Relaxed structures from a DFT study of W on Se's site in free-standing monolayer WSe2 (2H) under 4% biaxial tension

They can include metastable forms and reference structures, such as a clean host or a free molecule. Learned potentials proposed many of the starting structures, and made any amorphous part.

A slab (Se71W37, charge +2), relaxed in r2SCAN+rVV10:
108
Lattice="20.5869 0 0 -10.2934 17.8287 0 0 0 19" pbc="T T F"
Se 0.001 1.98 7.788
Se 3.474 1.938 7.916
Se 17.115 1.938 7.918
Se -1.7 5.009 7.917
Se 1.701 5.01 7.917
Se 5.148 4.952 7.946
Se 15.44 4.952 7.947
Se 0.001 7.979 7.944
Se 10.294 13.865 7.946
Se -8.521 16.822 7.918
Se -5.097 16.809 7.944
Se 5.099 16.809 7.945
Se 8.522 16.822 7.918
Se 6.881 1.978 7.954
Se 10.294 1.98 7.958
Se 13.708 1.978 7.954
Se 8.581 4.953 7.954
Se 12.007 4.953 7.955
Se -3.438 7.939 7.954
Se 3.439 7.939 7.954
Se 6.866 7.925 7.954
Se 10.294 7.923 7.954
Se 13.723 7.925 7.955
Se -5.147 10.894 7.958
Se -1.717 10.907 7.961
Se 1.718 10.906 7.961
Se 5.148 10.894 7.958
Se 8.578 10.891 7.954
Se 12.01 10.891 7.955
Se -6.851 13.852 7.954
Se -3.421 13.858 7.961
Se 0.001 13.866 7.963
Se 3.422 13.858 7.961
Se 6.852 13.852 7.954
Se -1.703 16.833 7.96
Se 1.705 16.833 7.961
W 0 0.029 9.505
W -1.69 2.956 9.503
W 1.693 2.957 9.501
W 0 5.99 9.545
W -6.82 17.803 9.544
W 6.821 17.804 9.545
W 10.294 0.003 9.586
W 5.148 2.964 9.559
W 8.583 2.974 9.58
W 12.005 2.973 9.58
W 15.44 2.964 9.56
W -3.426 5.946 9.56
W 3.427 5.946 9.56
W 6.861 5.941 9.573
W 10.294 5.945 9.578
W 13.727 5.941 9.574
W -1.719 8.926 9.58
W 1.72 8.925 9.58
W 5.152 8.916 9.58
W 8.581 8.912 9.578
W 12.007 8.912 9.578
W 15.436 8.916 9.58
W -3.434 11.883 9.586
W 0.001 11.888 9.587
W 3.435 11.883 9.586
W 6.863 11.879 9.58
W 10.294 11.887 9.574
W 13.725 11.879 9.58
W -5.138 14.847 9.58
W 5.139 14.847 9.58
W -8.572 14.858 9.56
W -1.712 14.854 9.587
W 1.713 14.854 9.587
W 8.573 14.858 9.56
W -3.418 17.825 9.58
W 3.419 17.825 9.58
W 0.004 1.982 11.051
Se 3.41 1.959 11.158
Se 6.861 1.983 11.196
Se 10.294 1.985 11.207
Se 13.727 1.983 11.196
Se 17.177 1.959 11.159
Se -1.686 4.944 11.16
Se 1.687 4.944 11.159
Se 5.141 4.948 11.186
Se 15.447 4.948 11.187
Se 8.577 4.956 11.2
Se 12.011 4.955 11.2
Se -3.433 7.92 11.196
Se 0.001 7.945 11.197
Se 3.434 7.92 11.196
Se 6.866 7.919 11.2
Se 10.294 7.923 11.203
Se 13.722 7.92 11.201
Se -5.151 10.892 11.208
Se -1.718 10.899 11.209
Se 1.719 10.899 11.209
Se 5.152 10.891 11.207
Se 8.583 10.893 11.2
Se 12.005 10.893 11.2
Se -6.866 13.866 11.196
Se -3.428 13.861 11.209
Se 0.001 13.866 11.212
Se 3.429 13.861 11.209
Se 6.866 13.865 11.196
Se 10.294 13.873 11.187
Se -5.127 16.826 11.197
Se -1.71 16.837 11.209
Se 1.711 16.837 11.209
Se 5.129 16.826 11.197
Se -8.569 16.866 11.159
Se 8.57 16.865 11.16

A slab (Se71W37, charge +2), relaxed in r2SCAN+rVV10:
108
Lattice="20.5869 0 0 -10.2934 17.8287 0 0 0 19" pbc="T T F"
Se 3.516 1.949 7.836
Se 17.073 1.95 7.838
Se -1.73 5.039 7.838
Se 1.731 5.041 7.836
Se -8.51 16.782 7.839
Se 8.51 16.782 7.838
Se 6.897 1.981 7.899
Se 10.294 1.979 7.91
Se 13.691 1.981 7.899
Se 5.17 4.965 7.898
Se 8.588 4.956 7.902
Se 12 4.955 7.902
Se 15.419 4.965 7.898
Se 6.871 7.93 7.902
Se 10.294 7.924 7.904
Se 13.717 7.93 7.902
Se -3.448 7.952 7.9
Se 0 7.958 7.916
Se 3.449 7.953 7.899
Se -5.145 10.896 7.91
Se -1.716 10.904 7.913
Se 1.717 10.904 7.913
Se 5.146 10.896 7.91
Se 8.576 10.885 7.902
Se 12.011 10.885 7.902
Se -6.846 13.837 7.9
Se 6.846 13.837 7.899
Se 10.294 13.841 7.898
Se -3.424 13.861 7.913
Se 0 13.866 7.918
Se 3.424 13.861 7.913
Se -5.116 16.82 7.915
Se -1.707 16.834 7.913
Se 1.708 16.834 7.913
Se 5.117 16.82 7.915
Se 0.001 1.981 8.035
W 1.898 3.076 9.442
W 18.693 3.074 9.447
W 10.294 17.623 9.448
W 6.878 0.006 9.534
W 10.294 0.001 9.538
W 13.709 0.005 9.534
W 5.179 2.97 9.511
W 8.588 2.977 9.531
W 12 2.977 9.531
W 15.409 2.969 9.511
W 10.294 5.946 9.528
W -3.445 5.97 9.511
W 0 5.954 9.51
W 3.446 5.971 9.511
W 6.878 5.951 9.524
W 13.711 5.951 9.524
W -1.728 8.924 9.534
W 1.729 8.924 9.534
W 5.157 8.919 9.531
W 8.581 8.913 9.528
W 12.007 8.913 9.528
W 15.431 8.919 9.532
W -3.432 11.885 9.538
W 0 11.886 9.54
W 3.432 11.885 9.538
W 6.863 11.875 9.532
W 10.294 11.869 9.524
W 13.724 11.875 9.532
W -8.561 14.831 9.511
W -5.144 14.84 9.534
W 5.144 14.84 9.534
W 8.561 14.831 9.511
W -1.715 14.857 9.54
W 1.715 14.856 9.54
W -6.851 17.822 9.51
W 6.852 17.822 9.51
W 0.004 1.984 10.675
Se 3.456 1.975 11.136
Se 17.131 1.974 11.137
Se -1.722 4.976 11.138
Se 1.723 4.976 11.136
Se 5.163 4.961 11.133
Se 15.425 4.961 11.134
Se 0 7.931 11.143
Se 10.294 13.849 11.134
Se -8.56 16.82 11.138
Se -5.139 16.834 11.143
Se 5.139 16.833 11.143
Se 8.56 16.819 11.137
Se 6.877 1.988 11.155
Se 10.294 1.985 11.159
Se 13.71 1.988 11.155
Se 8.584 4.959 11.154
Se 12.004 4.959 11.154
Se -3.444 7.932 11.155
Se 3.446 7.932 11.155
Se 6.871 7.925 11.154
Se 10.294 7.924 11.153
Se 13.716 7.925 11.154
Se -5.15 10.893 11.159
Se -1.717 10.897 11.163
Se 1.718 10.897 11.163
Se 5.151 10.893 11.159
Se 8.581 10.887 11.154
Se 12.006 10.887 11.154
Se -6.861 13.85 11.155
Se -3.43 13.863 11.163
Se 0 13.866 11.164
Se 3.431 13.863 11.163
Se 6.862 13.85 11.155
Se -1.712 16.839 11.163
Se 1.713 16.839 11.163

A slab (Se71W37, charge +2, net moment 2 μB), relaxed in r2SCAN+rVV10:
108
Lattice="20.5869 0 0 -10.2934 17.8287 0 0 0 19" pbc="T T F"
Se -1.746 5.183 7.772
Se -8.397 16.697 7.775
Se 17.05 1.952 7.862
Se 15.389 4.98 7.917
Se 13.694 7.929 7.933
Se -3.46 8.017 7.899
Se 0.017 7.986 7.947
Se -5.133 10.903 7.922
Se -1.691 10.931 7.942
Se 11.999 10.864 7.933
Se -6.796 13.795 7.899
Se 10.294 13.806 7.917
Se -3.388 13.87 7.943
Se -5.086 16.822 7.948
Se 8.501 16.756 7.861
Se 3.386 1.968 7.986
Se 6.848 1.98 7.987
Se 10.281 1.984 7.986
Se 13.709 2.006 7.974
Se 1.682 4.92 7.986
Se 5.107 4.928 8
Se 8.543 4.939 7.987
Se 11.969 4.946 7.963
Se 3.424 7.911 7.986
Se 6.834 7.898 7.987
Se 10.259 7.902 7.962
Se 1.739 10.916 7.974
Se 5.144 10.881 7.986
Se 8.554 10.861 7.962
Se 6.876 13.837 7.974
Se 0.034 13.886 7.971
Se 3.455 13.874 7.985
Se -1.686 16.847 7.974
Se 5.136 16.83 7.97
Se 1.735 16.854 7.986
Se -0.089 1.929 8.1
W 18.627 3.253 9.354
W 10.41 17.477 9.358
W -3.48 6.039 9.496
W -0.039 5.99 9.539
W 15.421 8.939 9.545
W 13.737 11.856 9.545
W -8.52 14.765 9.497
W -6.843 17.771 9.54
W 10.308 0.007 9.607
W 13.747 0.022 9.601
W 5.114 2.937 9.607
W 8.561 2.965 9.611
W 11.996 2.982 9.6
W 15.451 3.01 9.558
W 3.386 5.931 9.606
W 6.829 5.923 9.613
W 10.268 5.934 9.594
W 13.695 5.957 9.559
W 1.719 8.935 9.594
W 5.134 8.901 9.611
W 8.559 8.894 9.594
W 11.988 8.901 9.565
W -1.73 8.952 9.552
W -3.421 11.891 9.56
W 0.017 11.903 9.586
W 3.445 11.894 9.606
W 6.865 11.866 9.6
W 10.291 11.85 9.559
W -5.122 14.826 9.553
W 8.617 14.843 9.558
W -1.691 14.863 9.587
W 1.74 14.87 9.604
W 5.177 14.863 9.6
W -3.411 17.821 9.594
W 6.864 17.825 9.564
W 1.653 2.935 9.657
W -0.528 1.679 10.628
Se -1.788 5.051 11.12
Se -8.531 16.725 11.121
Se 3.366 1.906 11.22
Se 6.842 1.962 11.227
Se 10.291 1.986 11.228
Se 13.752 2.019 11.205
Se 17.245 1.998 11.183
Se 1.618 4.934 11.219
Se 5.103 4.926 11.225
Se 8.558 4.945 11.227
Se 12 4.966 11.209
Se 15.436 5.007 11.157
Se 3.405 7.915 11.226
Se 6.847 7.908 11.227
Se 10.284 7.917 11.208
Se 13.713 7.935 11.178
Se -3.458 7.969 11.163
Se -0.025 7.952 11.18
Se -5.143 10.897 11.178
Se -1.715 10.91 11.19
Se 1.719 10.911 11.219
Se 5.15 10.889 11.228
Se 8.586 10.878 11.208
Se 12.014 10.878 11.178
Se -6.836 13.819 11.164
Se 10.339 13.832 11.158
Se -3.418 13.859 11.19
Se 0.018 13.876 11.215
Se 3.459 13.878 11.225
Se 6.909 13.867 11.205
Se -5.136 16.802 11.18
Se -1.7 16.832 11.219
Se 1.741 16.855 11.225
Se 5.173 16.852 11.213
Se 8.636 16.898 11.185

A slab (Se71W37), relaxed in r2SCAN+rVV10:
108
Lattice="20.5869 0 0 -10.2934 17.8287 0 0 0 19" pbc="T T F"
Se -1.757 5.206 7.76
Se -8.376 16.674 7.757
Se 17.072 1.98 7.915
Se 15.388 4.987 7.932
Se 13.691 7.931 7.944
Se -3.46 8.029 7.904
Se 0.015 7.989 7.947
Se -5.128 10.906 7.927
Se -1.684 10.938 7.944
Se 11.999 10.863 7.944
Se -6.785 13.788 7.904
Se 10.298 13.805 7.931
Se -3.378 13.871 7.943
Se -5.081 16.818 7.946
Se 8.536 16.769 7.917
Se 3.355 1.962 8.006
Se 6.832 1.977 7.995
Se 10.277 1.987 7.999
Se 13.718 2.012 7.995
Se 1.661 4.896 8.006
Se 5.084 4.916 8.017
Se 8.529 4.935 8.001
Se 11.963 4.947 7.978
Se 3.413 7.9 7.995
Se 6.822 7.89 8.001
Se 10.251 7.9 7.976
Se 1.743 10.919 7.981
Se 5.145 10.879 7.999
Se 8.551 10.859 7.978
Se 6.887 13.847 7.995
Se 0.044 13.892 7.977
Se 3.467 13.882 8
Se -1.68 16.85 7.981
Se 5.16 16.846 7.99
Se 1.746 16.861 8
Se -0.108 1.919 8.119
W 18.668 3.314 9.394
W -10.092 17.482 9.394
W -0.075 5.997 9.542
W -3.478 6.057 9.505
W -8.501 14.759 9.504
W -6.852 17.735 9.541
W 10.311 0.009 9.616
W 13.758 0.025 9.619
W 17.158 0.004 9.607
W 5.093 2.92 9.618
W 8.548 2.959 9.623
W 11.994 2.984 9.614
W 15.451 3.03 9.579
W 3.36 5.922 9.619
W 6.815 5.916 9.627
W 10.258 5.932 9.607
W 13.691 5.962 9.572
W -5.165 8.947 9.552
W 1.716 8.937 9.599
W 5.121 8.895 9.623
W 8.55 8.889 9.607
W 11.986 8.901 9.575
W -1.727 8.962 9.555
W 10.293 11.848 9.572
W -6.843 11.853 9.552
W -3.412 11.896 9.563
W 0.021 11.909 9.591
W 3.448 11.896 9.617
W 6.866 11.868 9.614
W -5.109 14.823 9.555
W 8.635 14.839 9.579
W -1.684 14.863 9.591
W 1.747 14.876 9.614
W 5.185 14.874 9.619
W -3.41 17.817 9.599
W 1.612 2.912 9.67
W -0.671 1.591 10.622
Se 3.333 1.882 11.225
Se 6.827 1.954 11.238
Se 10.284 1.986 11.239
Se 13.752 2.025 11.221
Se 17.247 2.028 11.217
Se 1.581 4.916 11.226
Se 5.077 4.912 11.236
Se 8.544 4.94 11.24
Se 11.993 4.969 11.22
Se 15.437 5.026 11.171
Se -1.796 5.088 11.156
Se 3.39 7.907 11.238
Se 6.834 7.901 11.24
Se 10.278 7.915 11.218
Se 13.713 7.941 11.187
Se -3.455 7.986 11.171
Se -0.029 7.957 11.185
Se -5.135 10.902 11.184
Se -1.709 10.917 11.195
Se 1.719 10.913 11.226
Se 5.147 10.885 11.239
Se 8.584 10.874 11.22
Se 12.018 10.877 11.187
Se -6.819 13.815 11.17
Se 10.357 13.828 11.171
Se -3.408 13.861 11.195
Se 0.023 13.88 11.222
Se 3.464 13.881 11.236
Se 6.916 13.87 11.22
Se -8.498 16.7 11.157
Se -5.131 16.796 11.184
Se -1.699 16.832 11.225
Se 1.744 16.859 11.236
Se 5.175 16.855 11.243
Se 8.665 16.899 11.215

A slab (Se71W37, net moment 2 μB), relaxed in r2SCAN+rVV10:
108
Lattice="20.5869 0 0 -10.2934 17.8287 0 0 0 19" pbc="T T F"
Se 3.605 1.901 7.788
Se 16.983 1.901 7.788
Se 6.937 1.959 7.897
Se 10.294 1.964 7.917
Se 13.651 1.959 7.897
Se -1.731 5.027 7.876
Se 1.732 5.027 7.877
Se 5.179 4.97 7.915
Se 8.593 4.968 7.924
Se 11.995 4.968 7.923
Se 15.408 4.97 7.915
Se 6.874 7.953 7.948
Se 10.294 7.956 7.947
Se 13.714 7.953 7.947
Se -5.107 16.799 7.933
Se -1.699 16.803 7.932
Se 1.7 16.803 7.932
Se 5.109 16.799 7.933
Se 0 2.06 7.975
Se -3.449 7.929 7.96
Se 0 7.918 7.973
Se 3.449 7.928 7.961
Se -5.154 10.905 7.969
Se -1.717 10.872 7.972
Se 1.718 10.872 7.973
Se 5.155 10.905 7.969
Se 8.584 10.929 7.966
Se 12.004 10.929 7.966
Se -3.424 13.841 7.959
Se 0.001 13.832 7.959
Se 3.425 13.841 7.959
Se -6.87 13.883 7.965
Se 6.871 13.883 7.965
Se 10.294 13.914 7.976
Se -8.583 16.884 7.956
Se 8.584 16.884 7.956
W 1.998 3.013 9.397
W 18.591 3.014 9.397
W 3.484 0.01 9.529
W 17.104 0.01 9.529
W 5.228 2.955 9.497
W 8.602 2.971 9.538
W 11.985 2.971 9.538
W 15.36 2.955 9.497
W 6.883 5.955 9.548
W 13.705 5.955 9.548
W -3.398 17.819 9.544
W 3.399 17.819 9.544
W 0.001 0.084 9.609
W 0 5.92 9.573
W 3.45 5.925 9.55
W 17.138 5.926 9.55
W 10.294 5.959 9.552
W -1.722 8.891 9.592
W 1.723 8.891 9.592
W 5.159 8.919 9.582
W 8.583 8.937 9.575
W 12.005 8.937 9.575
W 15.428 8.919 9.582
W -6.866 11.906 9.59
W -3.43 11.873 9.59
W 0 11.862 9.591
W 3.431 11.873 9.59
W 6.867 11.906 9.59
W 10.294 11.921 9.59
W -5.133 14.846 9.576
W -1.709 14.837 9.573
W 1.71 14.837 9.573
W 5.134 14.846 9.576
W -8.569 14.906 9.583
W 8.57 14.906 9.583
W 0.001 17.814 9.551
W 0 2.507 10.8
Se 3.527 1.98 11.128
Se 17.061 1.981 11.128
Se 5.184 4.928 11.149
Se 15.404 4.929 11.149
Se 6.903 1.977 11.156
Se 10.294 1.975 11.167
Se 13.685 1.977 11.156
Se -1.719 4.884 11.186
Se 1.719 4.883 11.185
Se 8.589 4.954 11.166
Se 11.998 4.954 11.166
Se -3.449 7.892 11.196
Se 0 7.89 11.206
Se 3.45 7.892 11.196
Se 6.877 7.923 11.19
Se 10.294 7.933 11.189
Se 13.711 7.923 11.19
Se -5.154 10.897 11.209
Se -1.718 10.873 11.212
Se 1.719 10.872 11.212
Se 5.155 10.897 11.209
Se 8.583 10.916 11.207
Se 12.004 10.916 11.207
Se -6.862 13.896 11.207
Se -3.423 13.859 11.203
Se 0.001 13.851 11.202
Se 3.424 13.859 11.204
Se 6.863 13.896 11.207
Se 10.294 13.92 11.203
Se -5.118 16.843 11.169
Se -1.705 16.83 11.18
Se 1.706 16.83 11.18
Se 5.119 16.843 11.169
Se -8.559 16.933 11.196
Se 8.561 16.933 11.196

A slab (Se71W37, net moment 2 μB), relaxed in r2SCAN+rVV10:
108
Lattice="20.5869 0 0 -10.2934 17.8287 0 0 0 19" pbc="T T F"
Se 17.098 1.952 7.845
Se -1.717 5.018 7.844
Se -8.521 16.801 7.843
Se -0.004 1.981 7.903
Se 3.478 1.952 7.854
Se 6.88 1.975 7.896
Se 10.291 1.977 7.906
Se 13.701 1.979 7.896
Se 1.713 5.011 7.86
Se 5.146 4.952 7.9
Se 8.576 4.953 7.902
Se 11.999 4.954 7.899
Se 15.428 4.958 7.892
Se -3.441 7.943 7.895
Se 3.436 7.943 7.901
Se 6.859 7.927 7.903
Se 10.288 7.925 7.903
Se 13.718 7.929 7.898
Se -0.002 7.952 7.908
Se -5.144 10.896 7.905
Se -1.712 10.901 7.908
Se 1.717 10.902 7.911
Se 5.143 10.897 7.911
Se 8.573 10.894 7.903
Se 12.007 10.894 7.9
Se -6.845 13.849 7.894
Se -3.417 13.857 7.905
Se 0.005 13.864 7.913
Se 3.427 13.863 7.911
Se 6.848 13.853 7.901
Se 10.292 13.864 7.899
Se -5.108 16.815 7.895
Se -1.702 16.83 7.906
Se 1.712 16.833 7.908
Se 5.123 16.827 7.91
Se 8.524 16.809 7.858
W 18.764 3.033 9.45
W 13.711 0.004 9.528
W 17.143 0 9.509
W 1.786 3.011 9.47
W 5.159 2.955 9.506
W 8.578 2.971 9.524
W 12.002 2.974 9.523
W 15.42 2.969 9.505
W 6.862 5.946 9.52
W 10.289 5.944 9.522
W 13.715 5.948 9.515
W -3.439 5.96 9.504
W -0.004 5.957 9.507
W 3.425 5.96 9.508
W -1.726 8.923 9.527
W 1.721 8.924 9.53
W 5.147 8.917 9.529
W 8.574 8.915 9.524
W 12.005 8.915 9.521
W 15.435 8.916 9.523
W -6.861 11.882 9.523
W -3.426 11.883 9.529
W 0.002 11.884 9.534
W 3.43 11.886 9.535
W 6.86 11.884 9.529
W 10.291 11.881 9.519
W -5.133 14.841 9.522
W 5.143 14.847 9.531
W -8.556 14.851 9.503
W -1.71 14.853 9.531
W 1.717 14.856 9.534
W 8.56 14.854 9.508
W 10.304 17.733 9.456
W -6.83 17.804 9.5
W -3.412 17.824 9.523
W 0.004 17.825 9.53
W -0.022 1.974 10.934
Se 3.421 1.962 11.123
Se 6.863 1.978 11.143
Se 10.291 1.983 11.146
Se 13.718 1.988 11.144
Se 17.151 1.988 11.131
Se 5.141 4.946 11.127
Se -1.721 4.953 11.129
Se 1.701 4.951 11.129
Se 8.574 4.954 11.143
Se 12.005 4.957 11.141
Se 15.433 4.957 11.125
Se -3.44 7.924 11.143
Se -0.005 7.929 11.139
Se 3.433 7.924 11.148
Se 6.862 7.922 11.146
Se 10.291 7.924 11.143
Se 13.718 7.924 11.141
Se -5.149 10.894 11.146
Se 8.579 10.895 11.146
Se 12.006 10.895 11.142
Se -6.859 13.863 11.14
Se 6.865 13.865 11.149
Se 10.297 13.872 11.124
Se -8.565 16.848 11.12
Se -5.128 16.825 11.136
Se 5.141 16.841 11.139
Se 8.577 16.853 11.127
Se -1.716 10.895 11.154
Se 1.716 10.896 11.156
Se 5.148 10.895 11.152
Se -3.425 13.861 11.151
Se 0.002 13.865 11.154
Se 3.431 13.866 11.157
Se -1.709 16.835 11.151
Se 1.715 16.838 11.155

A slab (Se71W37, charge +1, net moment 1 μB), relaxed in r2SCAN+rVV10:
108
Lattice="20.5869 0 0 -10.2934 17.8287 0 0 0 19" pbc="T T F"
Se 3.493 1.945 7.843
Se 17.096 1.945 7.844
Se -1.715 5.022 7.844
Se 1.716 5.023 7.843
Se -8.517 16.802 7.844
Se 8.517 16.803 7.844
Se 0.001 1.981 7.911
Se 6.886 1.978 7.895
Se 10.294 1.977 7.904
Se 13.702 1.978 7.896
Se 5.157 4.957 7.89
Se 8.584 4.953 7.896
Se 12.004 4.953 7.896
Se 15.431 4.957 7.892
Se -3.44 7.944 7.896
Se 3.441 7.945 7.895
Se 6.866 7.928 7.896
Se 10.294 7.923 7.897
Se 13.722 7.928 7.896
Se 0 7.956 7.907
Se -5.144 10.896 7.904
Se -1.716 10.903 7.909
Se 1.716 10.903 7.909
Se 5.144 10.897 7.904
Se 8.576 10.89 7.896
Se 12.011 10.89 7.896
Se -6.849 13.847 7.895
Se 6.849 13.847 7.895
Se -3.424 13.862 7.909
Se 0 13.866 7.914
Se 3.424 13.862 7.909
Se 10.294 13.855 7.891
Se -5.118 16.821 7.907
Se -1.708 16.834 7.909
Se 1.709 16.834 7.909
Se 5.119 16.822 7.907
W 1.828 3.036 9.449
W 6.875 0.003 9.528
W 10.294 0 9.532
W 13.713 0.003 9.528
W 5.165 2.966 9.504
W 8.584 2.974 9.523
W 12.004 2.974 9.524
W 15.423 2.966 9.505
W 18.762 3.035 9.452
W 6.87 5.946 9.515
W 10.294 5.944 9.519
W 13.718 5.946 9.516
W -3.435 5.96 9.505
W 0.001 5.956 9.503
W 3.436 5.96 9.504
W -1.724 8.923 9.528
W 1.725 8.923 9.527
W 5.153 8.917 9.523
W 8.58 8.913 9.519
W 12.008 8.913 9.519
W 15.435 8.917 9.524
W -3.431 11.885 9.532
W 0 11.886 9.535
W 3.432 11.885 9.532
W 6.863 11.879 9.523
W 10.294 11.877 9.515
W 13.725 11.879 9.524
W -8.565 14.844 9.504
W -5.143 14.845 9.528
W 5.144 14.845 9.528
W 8.565 14.844 9.504
W -1.715 14.856 9.535
W 1.715 14.856 9.535
W 10.294 17.7 9.451
W -6.85 17.821 9.502
W 6.851 17.821 9.503
W 0.004 1.981 10.848
Se 3.439 1.976 11.128
Se 6.868 1.987 11.145
Se 10.294 1.985 11.15
Se 13.72 1.987 11.145
Se 17.149 1.975 11.129
Se -1.714 4.961 11.129
Se 1.716 4.961 11.128
Se 5.152 4.955 11.126
Se 8.58 4.957 11.142
Se 12.008 4.957 11.143
Se 15.435 4.955 11.127
Se -3.439 7.925 11.145
Se 0.001 7.928 11.139
Se 3.44 7.925 11.144
Se 6.868 7.922 11.142
Se 10.294 7.923 11.142
Se 13.72 7.922 11.143
Se -5.151 10.893 11.15
Se 5.151 10.892 11.149
Se 8.582 10.891 11.142
Se 12.006 10.891 11.143
Se -6.865 13.859 11.145
Se 6.866 13.858 11.145
Se 10.294 13.86 11.127
Se -8.57 16.834 11.128
Se -5.142 16.835 11.139
Se 5.143 16.835 11.139
Se 8.571 16.833 11.129
Se -1.717 10.896 11.156
Se 1.718 10.896 11.155
Se -3.431 13.864 11.156
Se 0 13.866 11.157
Se 3.432 13.864 11.156
Se -1.713 16.839 11.156
Se 1.714 16.839 11.156

A slab (Se71W37, charge +1, net moment 1 μB), relaxed in r2SCAN+rVV10:
108
Lattice="20.5869 0 0 -10.2934 17.8287 0 0 0 19" pbc="T T F"
Se -1.744 5.184 7.771
Se -8.4 16.7 7.777
Se 17.054 1.953 7.863
Se 15.392 4.982 7.918
Se 13.695 7.93 7.934
Se -3.458 8.018 7.899
Se 0.018 7.986 7.946
Se -5.132 10.904 7.923
Se -1.691 10.931 7.942
Se 12 10.865 7.934
Se -6.796 13.797 7.9
Se 10.296 13.807 7.918
Se -3.389 13.871 7.942
Se -5.088 16.824 7.947
Se 8.505 16.756 7.861
Se 3.386 1.969 7.984
Se 6.846 1.981 7.984
Se 10.28 1.985 7.985
Se 13.711 2.006 7.975
Se 1.683 4.921 7.983
Se 5.108 4.929 7.998
Se 8.543 4.939 7.985
Se 11.97 4.947 7.963
Se 3.424 7.909 7.984
Se 6.834 7.898 7.984
Se 10.26 7.903 7.962
Se 1.738 10.915 7.973
Se 5.144 10.879 7.984
Se 8.554 10.86 7.962
Se 6.875 13.837 7.974
Se 0.033 13.886 7.97
Se 3.454 13.873 7.985
Se -1.688 16.848 7.973
Se 5.139 16.832 7.971
Se 1.734 16.855 7.986
Se -0.086 1.932 8.093
W 18.629 3.256 9.358
W 10.408 17.48 9.366
W -3.476 6.041 9.498
W -0.039 5.992 9.54
W 15.422 8.941 9.547
W 13.738 11.857 9.547
W -8.518 14.768 9.5
W -6.845 17.771 9.542
W 10.306 0.008 9.606
W 13.748 0.021 9.601
W 5.113 2.94 9.606
W 8.559 2.965 9.611
W 11.997 2.982 9.6
W 15.452 3.011 9.56
W 3.388 5.929 9.606
W 6.832 5.924 9.612
W 10.268 5.935 9.594
W 13.696 5.956 9.561
W 1.72 8.935 9.593
W 5.132 8.9 9.61
W 8.559 8.893 9.594
W 11.99 8.902 9.566
W -1.728 8.952 9.553
W -3.419 11.893 9.561
W 0.016 11.904 9.587
W 3.445 11.892 9.606
W 6.865 11.865 9.599
W 10.291 11.851 9.561
W -5.122 14.828 9.554
W 8.617 14.841 9.559
W -1.692 14.863 9.587
W 1.74 14.87 9.603
W 5.175 14.863 9.6
W -3.413 17.822 9.594
W 6.87 17.824 9.566
W 1.659 2.94 9.656
W -0.519 1.688 10.629
Se -1.784 5.054 11.124
Se -8.529 16.728 11.126
Se 3.368 1.908 11.224
Se 6.841 1.964 11.229
Se 10.29 1.987 11.229
Se 13.752 2.019 11.206
Se 17.248 1.998 11.183
Se 1.621 4.936 11.223
Se 5.104 4.927 11.228
Se 8.557 4.945 11.229
Se 11.999 4.966 11.209
Se 15.438 5.008 11.158
Se 3.406 7.913 11.228
Se 6.846 7.908 11.229
Se 10.284 7.917 11.209
Se 13.714 7.935 11.179
Se -3.456 7.971 11.166
Se -0.023 7.953 11.183
Se -5.142 10.898 11.18
Se -1.714 10.911 11.192
Se 1.719 10.91 11.22
Se 5.149 10.887 11.228
Se 8.585 10.877 11.209
Se 12.014 10.878 11.179
Se -6.835 13.821 11.167
Se 10.339 13.832 11.159
Se -3.417 13.861 11.192
Se 0.017 13.877 11.216
Se 3.457 13.877 11.225
Se 6.907 13.866 11.206
Se -5.135 16.805 11.184
Se -1.702 16.834 11.22
Se 1.74 16.855 11.225
Se 5.175 16.852 11.214
Se 8.637 16.893 11.187
